Relaxed structures from a DFT study of these cases:
- a 2-atom W cluster on β-Si3N4(10-10) with 4.5 NH2 and 4.5 NH per nm²
- a single W adatom on β-Si3N4(10-10) with 4.5 NH2 and 4.5 NH per nm²
- a 3-atom W cluster on β-Si3N4(10-10) with 4.5 NH2 and 4.5 NH per nm²
- a 4-atom W cluster on β-Si3N4(10-10) with 4.5 NH2 and 4.5 NH per nm²
- a 5-atom W cluster on β-Si3N4(10-10) with 4.5 NH2 and 4.5 NH per nm²
- a 6-atom W cluster on β-Si3N4(10-10) with 4.5 NH2 and 4.5 NH per nm²

They can include metastable forms and reference structures, such as a clean host or a free molecule. Learned potentials proposed many of the starting structures, and made any amorphous part.

A slab (H30N54Si36W4), relaxed in r2SCAN+rVV10 with the first 48 atoms held:
124
Lattice="11.5584 0 0 -1.5723 11.451 0 0 0 27.6" pbc="T T F"
H 10.956 0.417 2
H 8.768 2.326 2
H 6.58 4.234 2
H 4.391 6.142 2
H 2.203 8.051 2
H 0.014 9.96 2
H 4.838 0.961 3.159
H 2.649 2.87 3.159
H 0.461 4.778 3.159
H 9.831 6.686 3.159
H 7.642 8.595 3.159
H 5.454 10.504 3.159
Si 10.872 0.317 3.477
Si 8.683 2.225 3.477
Si 6.495 4.134 3.477
Si 4.306 6.042 3.477
Si 2.118 7.951 3.477
Si -0.071 9.859 3.477
N 5.232 0.477 3.956
N 9.247 0.663 3.975
N 3.044 2.386 3.956
N 7.058 2.571 3.975
N 0.855 4.294 3.956
N 4.87 4.48 3.975
N 10.225 6.203 3.956
N 2.681 6.388 3.975
N 8.037 8.111 3.956
N 0.493 8.297 3.975
N 5.848 10.02 3.956
N 9.863 10.205 3.975
N 0.355 1.511 4.179
N 9.725 3.42 4.179
N 7.536 5.328 4.179
N 5.348 7.237 4.179
N 3.159 9.145 4.179
N 0.971 11.054 4.179
Si 1.998 1.186 4.629
Si -0.19 3.095 4.629
Si 9.18 5.004 4.629
Si 6.991 6.912 4.629
Si 4.803 8.82 4.629
Si 2.614 10.729 4.629
Si 6.138 1.516 4.997
Si 3.95 3.425 4.997
Si 1.761 5.333 4.997
Si -0.427 7.242 4.997
Si 8.943 9.15 4.997
Si 6.754 11.059 4.997
N 7.274 0.611 5.928
N 5.056 2.499 5.941
N 2.874 4.41 5.944
N 7.866 10.141 5.95
N 0.684 6.33 5.956
N 10.063 8.233 5.957
N 2.701 10.801 6.348
N 2.099 1.268 6.35
N -0.085 3.179 6.359
N 9.283 5.082 6.362
N 7.115 7.01 6.372
N 4.944 8.923 6.358
Si 3.216 0.353 7.305
Si 1.034 2.254 7.308
Si 10.4 4.158 7.318
Si 8.219 6.062 7.326
Si 6.025 7.98 7.322
Si 3.827 9.874 7.272
Si 7.378 0.751 7.644
Si 5.169 2.623 7.667
Si 2.99 4.528 7.672
Si 0.807 6.45 7.691
Si 10.192 8.354 7.691
Si 8.003 10.277 7.668
N 6.816 2.31 8.099
N 2.442 6.099 8.135
N 9.617 9.926 8.143
N 8.998 0.381 8.177
N 4.624 4.193 8.169
N 0.262 8.028 8.23
N 4.766 10.957 8.229
N 4.139 1.409 8.277
N 1.942 3.324 8.295
N -0.26 5.248 8.293
N 9.105 7.167 8.31
N 2.941 8.838 8.326
N 0.141 1.221 8.372
N 9.499 3.122 8.387
N 7.323 5.037 8.411
N 5.127 6.939 8.359
N 6.93 9.072 8.381
N 0.74 10.778 8.367
Si 10.083 1.563 8.899
Si 7.867 3.448 8.869
Si 5.676 5.377 8.867
Si 3.49 7.276 8.854
Si 1.349 9.243 8.877
Si -0.887 11.098 8.858
H 7.511 8.469 8.97
H 4.185 11.304 9.045
H 2.203 2.943 9.195
H -0.071 4.924 9.232
H 9.354 6.803 9.221
H 4.239 1.178 9.274
W 5.865 10.289 10.186
N 3.202 7.087 10.53
N -0.977 10.784 10.547
N 10.02 1.472 10.591
N 7.666 3.137 10.598
N 5.603 5.183 10.579
N 1.519 9.351 10.626
H 2.978 6.163 10.868
H 9.658 10.558 10.906
H 7.065 3.871 10.99
H 4.803 4.7 10.963
H 1.752 8.438 11.02
H 0.649 9.701 11.032
H 9.402 0.793 11.063
H 10.857 1.639 11.127
H 8.561 3.089 11.082
H 5.801 6.007 11.138
H 3.815 7.597 11.171
W 3.58 10.484 11.202
H -0.537 11.449 11.172
W 6.697 0.99 11.332
W 5.563 10.44 12.51

A slab (H30N54Si36W4, net moment 2 μB), relaxed in r2SCAN+rVV10 with the first 48 atoms held:
124
Lattice="11.5584 0 0 -1.5723 11.451 0 0 0 27.6" pbc="T T F"
H 10.956 0.417 2
H 8.768 2.326 2
H 6.58 4.234 2
H 4.391 6.142 2
H 2.203 8.051 2
H 0.014 9.96 2
H 4.838 0.961 3.159
H 2.649 2.87 3.159
H 0.461 4.778 3.159
H 9.831 6.686 3.159
H 7.642 8.595 3.159
H 5.454 10.504 3.159
Si 10.872 0.317 3.477
Si 8.683 2.225 3.477
Si 6.495 4.134 3.477
Si 4.306 6.042 3.477
Si 2.118 7.951 3.477
Si -0.071 9.859 3.477
N 5.232 0.477 3.956
N 9.247 0.663 3.975
N 3.044 2.386 3.956
N 7.058 2.571 3.975
N 0.855 4.294 3.956
N 4.87 4.48 3.975
N 10.225 6.203 3.956
N 2.681 6.388 3.975
N 8.037 8.111 3.956
N 0.493 8.297 3.975
N 5.848 10.02 3.956
N 9.863 10.205 3.975
N 0.355 1.511 4.179
N 9.725 3.42 4.179
N 7.536 5.328 4.179
N 5.348 7.237 4.179
N 3.159 9.145 4.179
N 0.971 11.054 4.179
Si 1.998 1.186 4.629
Si -0.19 3.095 4.629
Si 9.18 5.004 4.629
Si 6.991 6.912 4.629
Si 4.803 8.82 4.629
Si 2.614 10.729 4.629
Si 6.138 1.516 4.997
Si 3.95 3.425 4.997
Si 1.761 5.333 4.997
Si -0.427 7.242 4.997
Si 8.943 9.15 4.997
Si 6.754 11.059 4.997
N 7.279 0.623 5.92
N 5.055 2.502 5.942
N 2.873 4.412 5.946
N 7.866 10.137 5.95
N 0.683 6.329 5.957
N 10.062 8.232 5.957
N 4.93 8.897 6.35
N 2.726 10.812 6.349
N 2.107 1.272 6.351
N -0.086 3.175 6.362
N 9.282 5.078 6.365
N 7.116 7.009 6.375
Si 3.235 0.354 7.296
Si 1.036 2.252 7.307
Si 10.394 4.15 7.321
Si 8.213 6.055 7.326
Si 6.011 7.976 7.313
Si 3.873 9.912 7.305
Si 7.333 0.706 7.65
Si 5.175 2.616 7.667
Si 2.986 4.521 7.675
Si 0.802 6.44 7.691
Si 10.187 8.346 7.689
Si 7.995 10.267 7.662
N 6.816 2.302 8.095
N 2.433 6.09 8.148
N 9.61 9.915 8.146
N 8.991 0.36 8.188
N 4.62 4.186 8.172
N 0.254 8.018 8.23
N 4.132 1.416 8.287
N 1.936 3.319 8.31
N -0.264 5.238 8.302
N 9.104 7.156 8.316
N 2.939 8.833 8.306
N 0.736 10.772 8.338
N 4.824 10.907 8.253
N 0.135 1.214 8.369
N 9.492 3.113 8.392
N 7.315 5.032 8.412
N 5.121 6.933 8.359
N 6.935 9.046 8.4
Si 3.485 7.281 8.838
Si 1.349 9.238 8.834
Si -0.885 11.091 8.839
Si 10.073 1.552 8.886
Si 7.851 3.439 8.866
Si 5.669 5.373 8.862
H 7.559 8.42 8.919
H 2.296 2.868 9.142
H 0.003 4.857 9.2
H 9.407 6.753 9.194
H 4.323 1.136 9.255
W 5.923 10.38 10.042
H 7.515 0.714 10.15
N 3.21 7.118 10.528
N -0.958 10.79 10.535
N 10.002 1.478 10.595
N 7.647 3.178 10.614
N 5.585 5.198 10.58
N 1.578 9.405 10.574
H 3.002 6.195 10.877
H 9.69 10.537 10.904
W 3.658 10.552 10.919
H 7.185 3.994 11.021
H 4.799 4.687 10.954
H 1.837 8.509 10.992
H 0.74 9.774 11.02
H 9.42 0.779 11.06
H 10.861 1.622 11.103
H 8.549 2.991 11.054
H 5.736 6.038 11.126
H 1.047 0.015 11.152
H 3.84 7.624 11.151
W 6.407 1.178 11.465
W 5.435 10.552 12.44

A slab (H30N54Si36W4), relaxed in PBEsol with the first 48 atoms held:
124
Lattice="11.5584 0 0 -1.5723 11.451 0 0 0 27.6" pbc="T T F"
H 10.956 0.417 2
H 8.768 2.326 2
H 6.58 4.234 2
H 4.391 6.142 2
H 2.203 8.051 2
H 0.014 9.96 2
H 4.838 0.961 3.159
H 2.649 2.87 3.159
H 0.461 4.778 3.159
H 9.831 6.686 3.159
H 7.642 8.595 3.159
H 5.454 10.504 3.159
Si 10.872 0.317 3.477
Si 8.683 2.225 3.477
Si 6.495 4.134 3.477
Si 4.306 6.042 3.477
Si 2.118 7.951 3.477
Si -0.071 9.859 3.477
N 5.232 0.477 3.956
N 9.247 0.663 3.975
N 3.044 2.386 3.956
N 7.058 2.571 3.975
N 0.855 4.294 3.956
N 4.87 4.48 3.975
N 10.225 6.203 3.956
N 2.681 6.388 3.975
N 8.037 8.111 3.956
N 0.493 8.297 3.975
N 5.848 10.02 3.956
N 9.863 10.205 3.975
N 0.355 1.511 4.179
N 9.725 3.42 4.179
N 7.536 5.328 4.179
N 5.348 7.237 4.179
N 3.159 9.145 4.179
N 0.971 11.054 4.179
Si 1.998 1.186 4.629
Si -0.19 3.095 4.629
Si 9.18 5.004 4.629
Si 6.991 6.912 4.629
Si 4.803 8.82 4.629
Si 2.614 10.729 4.629
Si 6.138 1.516 4.997
Si 3.95 3.425 4.997
Si 1.761 5.333 4.997
Si -0.427 7.242 4.997
Si 8.943 9.15 4.997
Si 6.754 11.059 4.997
N 7.264 0.602 5.937
N 5.064 2.505 5.939
N 2.875 4.413 5.954
N 0.694 6.336 5.963
N 10.068 8.243 5.964
N 7.868 10.136 5.953
N 2.087 1.272 6.355
N -0.082 3.184 6.367
N 9.29 5.086 6.371
N 7.113 7.004 6.37
N 4.946 8.928 6.368
N 2.725 10.819 6.359
Si 3.22 0.368 7.296
Si 1.046 2.276 7.327
Si 10.425 4.185 7.334
Si 8.239 6.095 7.335
Si 6.057 8.002 7.338
Si 3.864 9.901 7.305
Si 7.412 0.768 7.658
Si 5.205 2.667 7.659
Si 3.012 4.55 7.684
Si 0.831 6.476 7.701
Si 10.202 8.386 7.703
Si 8.004 10.29 7.68
N 9.035 0.426 8.121
N 6.863 2.358 8.073
N 4.658 4.228 8.146
N 2.472 6.124 8.172
N 0.284 8.058 8.222
N 9.634 9.964 8.177
N 4.19 1.413 8.263
N 1.978 3.331 8.313
N -0.225 5.266 8.318
N 9.136 7.184 8.317
N 6.902 9.132 8.326
N 4.679 11.086 8.332
N 0.165 1.263 8.432
N 9.543 3.162 8.449
N 5.168 6.977 8.427
N 2.964 8.864 8.355
N 0.766 10.804 8.387
H 5.423 0.315 8.479
N 7.349 5.079 8.452
Si 10.085 1.566 8.902
Si 7.893 3.487 8.864
Si 5.691 5.397 8.904
Si 3.518 7.312 8.89
Si 1.367 9.265 8.889
Si -0.858 11.13 8.903
H 0.022 4.893 9.234
H 9.353 6.834 9.249
H 4.05 1.365 9.313
H 2.169 3 9.261
H 7.089 8.817 9.28
N 9.927 1.272 10.579
N 7.741 3.262 10.649
N 5.447 5.165 10.589
N 3.277 7.244 10.602
N -0.846 10.847 10.607
W 4.787 11.006 10.561
N 1.391 9.232 10.67
H 1.705 8.271 10.939
H 9.075 0.819 10.971
H 8.701 3.146 11.014
H 7.313 4.125 11.026
H 5.197 4.235 10.969
H 3.57 6.344 10.995
H 0.422 9.457 10.982
H 3.786 8.01 11.093
H 9.801 10.949 11.059
H -0.13 11.393 11.116
H 10.601 1.575 11.278
H 5.758 5.823 11.302
W 4.328 1.397 11.635
W 6.612 1.565 11.643
W 2.857 10.557 11.709

A slab (H30N54Si36W4), relaxed in rev-vdW-DF2 with the first 48 atoms held:
124
Lattice="11.5584 0 0 -1.5723 11.451 0 0 0 27.6" pbc="T T F"
H 10.956 0.417 2
H 8.768 2.326 2
H 6.58 4.234 2
H 4.391 6.142 2
H 2.203 8.051 2
H 0.014 9.96 2
H 4.838 0.961 3.159
H 2.649 2.87 3.159
H 0.461 4.778 3.159
H 9.831 6.686 3.159
H 7.642 8.595 3.159
H 5.454 10.504 3.159
Si 10.872 0.317 3.477
Si 8.683 2.225 3.477
Si 6.495 4.134 3.477
Si 4.306 6.042 3.477
Si 2.118 7.951 3.477
Si -0.071 9.859 3.477
N 5.232 0.477 3.956
N 9.247 0.663 3.975
N 3.044 2.386 3.956
N 7.058 2.571 3.975
N 0.855 4.294 3.956
N 4.87 4.48 3.975
N 10.225 6.203 3.956
N 2.681 6.388 3.975
N 8.037 8.111 3.956
N 0.493 8.297 3.975
N 5.848 10.02 3.956
N 9.863 10.205 3.975
N 0.355 1.511 4.179
N 9.725 3.42 4.179
N 7.536 5.328 4.179
N 5.348 7.237 4.179
N 3.159 9.145 4.179
N 0.971 11.054 4.179
Si 1.998 1.186 4.629
Si -0.19 3.095 4.629
Si 9.18 5.004 4.629
Si 6.991 6.912 4.629
Si 4.803 8.82 4.629
Si 2.614 10.729 4.629
Si 6.138 1.516 4.997
Si 3.95 3.425 4.997
Si 1.761 5.333 4.997
Si -0.427 7.242 4.997
Si 8.943 9.15 4.997
Si 6.754 11.059 4.997
N 7.263 0.601 5.944
N 5.066 2.505 5.943
N 2.873 4.409 5.956
N 0.691 6.332 5.966
N 10.065 8.238 5.968
N 7.866 10.135 5.957
N 2.085 1.269 6.359
N -0.085 3.184 6.37
N 9.285 5.088 6.373
N 7.105 7.003 6.373
N 4.937 8.926 6.372
N 2.721 10.818 6.367
Si 3.218 0.37 7.309
Si 1.046 2.278 7.334
Si 10.422 4.187 7.339
Si 8.235 6.096 7.341
Si 6.053 8.004 7.345
Si 3.862 9.901 7.319
Si 7.415 0.772 7.668
Si 5.208 2.674 7.666
Si 3.016 4.555 7.688
Si 0.834 6.48 7.707
Si 10.204 8.39 7.709
Si 8.008 10.296 7.686
N 9.04 0.434 8.134
N 6.865 2.361 8.099
N 4.666 4.238 8.15
N 2.479 6.133 8.168
N 0.289 8.064 8.227
N 9.64 9.972 8.178
N 4.183 1.428 8.27
N 1.984 3.335 8.313
N -0.223 5.269 8.317
N 9.134 7.19 8.318
N 6.903 9.138 8.327
N 2.969 8.874 8.39
N 0.772 10.813 8.42
N 4.689 11.081 8.35
H 5.445 0.293 8.526
N 0.171 1.271 8.451
N 9.544 3.171 8.463
N 7.351 5.087 8.469
N 5.171 6.989 8.452
Si 10.091 1.577 8.919
Si 7.897 3.497 8.889
Si 5.693 5.406 8.921
Si 3.517 7.313 8.91
Si 1.365 9.267 8.915
Si -0.859 11.135 8.921
H 4.019 1.405 9.306
H 2.093 3.069 9.293
H -0.095 4.988 9.288
H 9.245 6.922 9.295
H 7.031 8.868 9.305
N 9.94 1.305 10.602
N 5.451 5.17 10.606
N 3.251 7.195 10.617
N -0.889 10.829 10.624
W 4.797 10.992 10.631
N 7.759 3.283 10.681
N 1.373 9.213 10.701
H 9.122 0.82 11.01
H 8.716 3.167 11.047
H 5.185 4.253 10.993
H 3.472 6.269 10.99
H 1.662 8.252 10.972
H 0.411 9.43 11.017
H 7.344 4.144 11.066
H 9.745 10.868 11.054
H 3.778 7.906 11.155
H -0.221 11.387 11.176
H 10.644 1.572 11.284
H 5.734 5.839 11.318
W 4.32 1.388 11.705
W 6.615 1.564 11.71
W 2.856 10.538 11.781

A slab (H30N54Si36W4), relaxed in PBEsol with the first 48 atoms held:
124
Lattice="11.5584 0 0 -1.5723 11.451 0 0 0 27.6" pbc="T T F"
H 10.956 0.417 2
H 8.768 2.326 2
H 6.58 4.234 2
H 4.391 6.142 2
H 2.203 8.051 2
H 0.014 9.96 2
H 4.838 0.961 3.159
H 2.649 2.87 3.159
H 0.461 4.778 3.159
H 9.831 6.686 3.159
H 7.642 8.595 3.159
H 5.454 10.504 3.159
Si 10.872 0.317 3.477
Si 8.683 2.225 3.477
Si 6.495 4.134 3.477
Si 4.306 6.042 3.477
Si 2.118 7.951 3.477
Si -0.071 9.859 3.477
N 5.232 0.477 3.956
N 9.247 0.663 3.975
N 3.044 2.386 3.956
N 7.058 2.571 3.975
N 0.855 4.294 3.956
N 4.87 4.48 3.975
N 10.225 6.203 3.956
N 2.681 6.388 3.975
N 8.037 8.111 3.956
N 0.493 8.297 3.975
N 5.848 10.02 3.956
N 9.863 10.205 3.975
N 0.355 1.511 4.179
N 9.725 3.42 4.179
N 7.536 5.328 4.179
N 5.348 7.237 4.179
N 3.159 9.145 4.179
N 0.971 11.054 4.179
Si 1.998 1.186 4.629
Si -0.19 3.095 4.629
Si 9.18 5.004 4.629
Si 6.991 6.912 4.629
Si 4.803 8.82 4.629
Si 2.614 10.729 4.629
Si 6.138 1.516 4.997
Si 3.95 3.425 4.997
Si 1.761 5.333 4.997
Si -0.427 7.242 4.997
Si 8.943 9.15 4.997
Si 6.754 11.059 4.997
N 7.279 0.616 5.935
N 5.056 2.501 5.949
N 2.878 4.416 5.953
N 0.688 6.334 5.963
N 10.066 8.236 5.963
N 7.87 10.144 5.956
N 2.104 1.271 6.357
N -0.082 3.179 6.365
N 9.289 5.084 6.369
N 7.12 7.012 6.379
N 4.947 8.919 6.36
N 2.703 10.802 6.353
Si 3.225 0.36 7.318
Si 1.041 2.259 7.321
Si 10.406 4.161 7.332
Si 8.227 6.067 7.337
Si 6.031 7.985 7.335
Si 3.834 9.875 7.278
Si 7.382 0.752 7.66
Si 5.17 2.626 7.679
Si 2.994 4.535 7.687
Si 0.812 6.455 7.704
Si 10.198 8.36 7.701
Si 8.007 10.282 7.68
N 6.82 2.319 8.106
N 9.003 0.384 8.2
N 4.629 4.198 8.193
N 2.447 6.106 8.161
N 0.267 8.034 8.244
N 9.625 9.932 8.159
N 4.777 10.95 8.243
N 4.139 1.415 8.31
N 1.942 3.331 8.324
N -0.259 5.253 8.322
N 9.104 7.175 8.339
N 2.948 8.841 8.342
N 0.151 1.229 8.402
N 9.509 3.126 8.413
N 7.334 5.042 8.433
N 5.134 6.942 8.379
N 6.945 9.068 8.407
N 0.746 10.785 8.384
Si 10.09 1.567 8.94
Si 7.873 3.448 8.892
Si 5.687 5.382 8.893
Si 3.499 7.283 8.891
H 7.574 8.43 8.937
Si 1.356 9.25 8.896
Si -0.88 11.102 8.886
H 4.172 11.288 9.088
H 2.283 2.887 9.178
H 0.028 4.851 9.214
H 9.426 6.752 9.212
H 4.313 1.12 9.297
W 5.878 10.298 10.155
N 10.006 1.468 10.633
N 7.643 3.128 10.624
N 5.637 5.189 10.617
N 3.206 7.108 10.573
N -0.962 10.773 10.583
N 1.526 9.357 10.652
H 2.982 6.18 10.934
H 9.657 10.544 10.93
H 7.024 3.889 10.992
H 4.801 4.75 11.003
H 1.777 8.427 11.034
H 0.632 9.71 11.044
H 9.334 0.798 11.093
H 8.548 3.076 11.116
W 3.563 10.466 11.115
H 1.028 0.017 11.207
W 6.717 1.012 11.249
H 10.837 1.633 11.199
H 5.84 6.042 11.152
H 3.826 7.663 11.2
W 5.5 10.469 12.467

A slab (H30N54Si36W4), relaxed in rev-vdW-DF2 with the first 48 atoms held:
124
Lattice="11.5584 0 0 -1.5723 11.451 0 0 0 27.6" pbc="T T F"
H 10.956 0.417 2
H 8.768 2.326 2
H 6.58 4.234 2
H 4.391 6.142 2
H 2.203 8.051 2
H 0.014 9.96 2
H 4.838 0.961 3.159
H 2.649 2.87 3.159
H 0.461 4.778 3.159
H 9.831 6.686 3.159
H 7.642 8.595 3.159
H 5.454 10.504 3.159
Si 10.872 0.317 3.477
Si 8.683 2.225 3.477
Si 6.495 4.134 3.477
Si 4.306 6.042 3.477
Si 2.118 7.951 3.477
Si -0.071 9.859 3.477
N 5.232 0.477 3.956
N 9.247 0.663 3.975
N 3.044 2.386 3.956
N 7.058 2.571 3.975
N 0.855 4.294 3.956
N 4.87 4.48 3.975
N 10.225 6.203 3.956
N 2.681 6.388 3.975
N 8.037 8.111 3.956
N 0.493 8.297 3.975
N 5.848 10.02 3.956
N 9.863 10.205 3.975
N 0.355 1.511 4.179
N 9.725 3.42 4.179
N 7.536 5.328 4.179
N 5.348 7.237 4.179
N 3.159 9.145 4.179
N 0.971 11.054 4.179
Si 1.998 1.186 4.629
Si -0.19 3.095 4.629
Si 9.18 5.004 4.629
Si 6.991 6.912 4.629
Si 4.803 8.82 4.629
Si 2.614 10.729 4.629
Si 6.138 1.516 4.997
Si 3.95 3.425 4.997
Si 1.761 5.333 4.997
Si -0.427 7.242 4.997
Si 8.943 9.15 4.997
Si 6.754 11.059 4.997
N 7.274 0.611 5.941
N 5.057 2.5 5.954
N 2.876 4.411 5.955
N 0.685 6.33 5.965
N 10.064 8.234 5.967
N 7.867 10.142 5.96
N 2.1 1.267 6.36
N -0.085 3.179 6.368
N 9.282 5.083 6.371
N 7.115 7.012 6.382
N 4.946 8.927 6.367
N 2.702 10.803 6.359
Si 3.222 0.36 7.326
Si 1.042 2.262 7.326
Si 10.407 4.165 7.336
Si 8.225 6.069 7.345
Si 6.032 7.989 7.342
Si 3.833 9.881 7.293
Si 7.391 0.763 7.667
Si 5.181 2.636 7.687
Si 3.002 4.541 7.691
Si 0.817 6.461 7.708
Si 10.201 8.366 7.708
Si 8.012 10.292 7.687
N 6.831 2.329 8.124
N 9.016 0.402 8.196
N 4.639 4.209 8.195
N 2.457 6.117 8.151
N 0.274 8.042 8.247
N 9.632 9.942 8.162
N 4.15 1.417 8.308
N 1.95 3.335 8.319
N -0.256 5.261 8.319
N 9.106 7.18 8.34
N 4.776 10.964 8.268
N 0.159 1.239 8.419
N 9.515 3.14 8.431
N 5.139 6.955 8.402
N 2.952 8.851 8.368
N 6.939 9.082 8.414
N 0.755 10.795 8.416
N 7.337 5.054 8.457
Si 7.881 3.462 8.917
Si 5.689 5.392 8.916
Si 3.5 7.287 8.906
Si 1.356 9.252 8.922
Si -0.878 11.11 8.906
Si 10.098 1.579 8.951
H 7.541 8.462 8.984
H 4.174 11.319 9.074
H 2.178 2.974 9.245
H 4.226 1.197 9.316
H -0.076 4.939 9.27
H 9.363 6.806 9.254
W 5.858 10.257 10.229
N 5.613 5.189 10.637
N 3.184 7.068 10.583
N -0.984 10.775 10.602
N 10.03 1.483 10.65
N 7.671 3.145 10.656
N 1.503 9.335 10.686
H 2.938 6.132 10.906
H 9.637 10.537 10.945
H 7.054 3.887 11.042
H 4.791 4.72 11.018
H 9.387 0.814 11.128
H 8.575 3.106 11.144
H 1.724 8.403 11.072
H 0.618 9.693 11.079
H 1.005 0.006 11.24
H 10.866 1.672 11.199
H 5.812 6.025 11.196
H 3.791 7.581 11.244
W 3.556 10.457 11.234
W 6.732 0.986 11.346
W 5.539 10.43 12.557

A slab (H30N54Si36W5), relaxed in r2SCAN+rVV10 with the first 48 atoms held:
125
Lattice="11.5584 0 0 -1.5723 11.451 0 0 0 27.6" pbc="T T F"
H 10.956 0.417 2
H 8.768 2.326 2
H 6.58 4.234 2
H 4.391 6.142 2
H 2.203 8.051 2
H 0.014 9.96 2
H 4.838 0.961 3.159
H 2.649 2.87 3.159
H 0.461 4.778 3.159
H 9.831 6.686 3.159
H 7.642 8.595 3.159
H 5.454 10.504 3.159
Si 10.872 0.317 3.477
Si 8.683 2.225 3.477
Si 6.495 4.134 3.477
Si 4.306 6.042 3.477
Si 2.118 7.951 3.477
Si -0.071 9.859 3.477
N 5.232 0.477 3.956
N 9.247 0.663 3.975
N 3.044 2.386 3.956
N 7.058 2.571 3.975
N 0.855 4.294 3.956
N 4.87 4.48 3.975
N 10.225 6.203 3.956
N 2.681 6.388 3.975
N 8.037 8.111 3.956
N 0.493 8.297 3.975
N 5.848 10.02 3.956
N 9.863 10.205 3.975
N 0.355 1.511 4.179
N 9.725 3.42 4.179
N 7.536 5.328 4.179
N 5.348 7.237 4.179
N 3.159 9.145 4.179
N 0.971 11.054 4.179
Si 1.998 1.186 4.629
Si -0.19 3.095 4.629
Si 9.18 5.004 4.629
Si 6.991 6.912 4.629
Si 4.803 8.82 4.629
Si 2.614 10.729 4.629
Si 6.138 1.516 4.997
Si 3.95 3.425 4.997
Si 1.761 5.333 4.997
Si -0.427 7.242 4.997
Si 8.943 9.15 4.997
Si 6.754 11.059 4.997
N 7.256 0.594 5.938
N 5.061 2.497 5.946
N 10.052 8.225 5.945
N 7.869 10.14 5.937
N 2.878 4.414 5.951
N 0.689 6.323 5.95
N 2.106 1.28 6.354
N -0.086 3.187 6.356
N 9.287 5.101 6.354
N 7.104 7.013 6.36
N 4.933 8.942 6.368
N 2.726 10.831 6.36
Si 3.223 0.363 7.314
Si 1.046 2.273 7.307
Si 10.411 4.187 7.307
Si 8.223 6.084 7.314
Si 6.028 7.988 7.308
Si 3.835 9.899 7.308
Si 8.024 10.302 7.65
Si 7.405 0.761 7.651
Si 5.194 2.639 7.67
Si 3.011 4.552 7.681
Si 0.818 6.464 7.68
Si 10.184 8.367 7.668
N 9.053 0.437 8.082
N 6.839 2.311 8.118
N 0.254 8.042 8.149
N 9.637 9.951 8.115
N 4.651 4.205 8.153
N 2.458 6.13 8.161
N 4.189 1.394 8.29
N 1.973 3.332 8.281
N -0.238 5.261 8.281
N 9.101 7.191 8.29
N 6.936 9.097 8.332
N 4.803 10.957 8.332
N 0.155 1.243 8.382
N 9.505 3.17 8.381
N 7.329 5.066 8.387
N 5.128 6.955 8.357
N 2.927 8.875 8.357
N 0.757 10.797 8.389
Si 10.088 1.611 8.832
Si 7.86 3.494 8.867
Si 5.688 5.396 8.873
Si 3.512 7.325 8.862
Si 1.305 9.217 8.872
Si -0.875 11.11 8.866
H 7.48 8.537 8.998
H 4.173 11.409 9.005
H 4.002 1.393 9.286
H 1.904 3.216 9.281
H -0.267 5.111 9.279
H 9.162 6.979 9.279
W 5.879 10.036 10.159
N 7.646 3.3 10.541
N -1.033 10.867 10.54
N 10.043 1.553 10.609
N 5.435 5.316 10.566
N 3.401 7.189 10.617
N 1.263 8.944 10.563
H 3.729 6.258 10.893
H 2.433 7.375 10.896
H 10.971 1.339 10.969
H 7.33 2.418 10.953
H 9.709 2.444 10.972
H 5.636 4.418 10.986
H 0.346 9.012 10.986
H 9.694 10.436 10.954
H 5.897 6.055 11.103
H 1.932 9.498 11.105
H 7.868 4.004 11.228
H -0.356 11.166 11.224
W 7.087 11.422 11.571
W 4.724 8.712 11.67
W 6.818 9.319 12.791
W 5.038 10.87 12.79
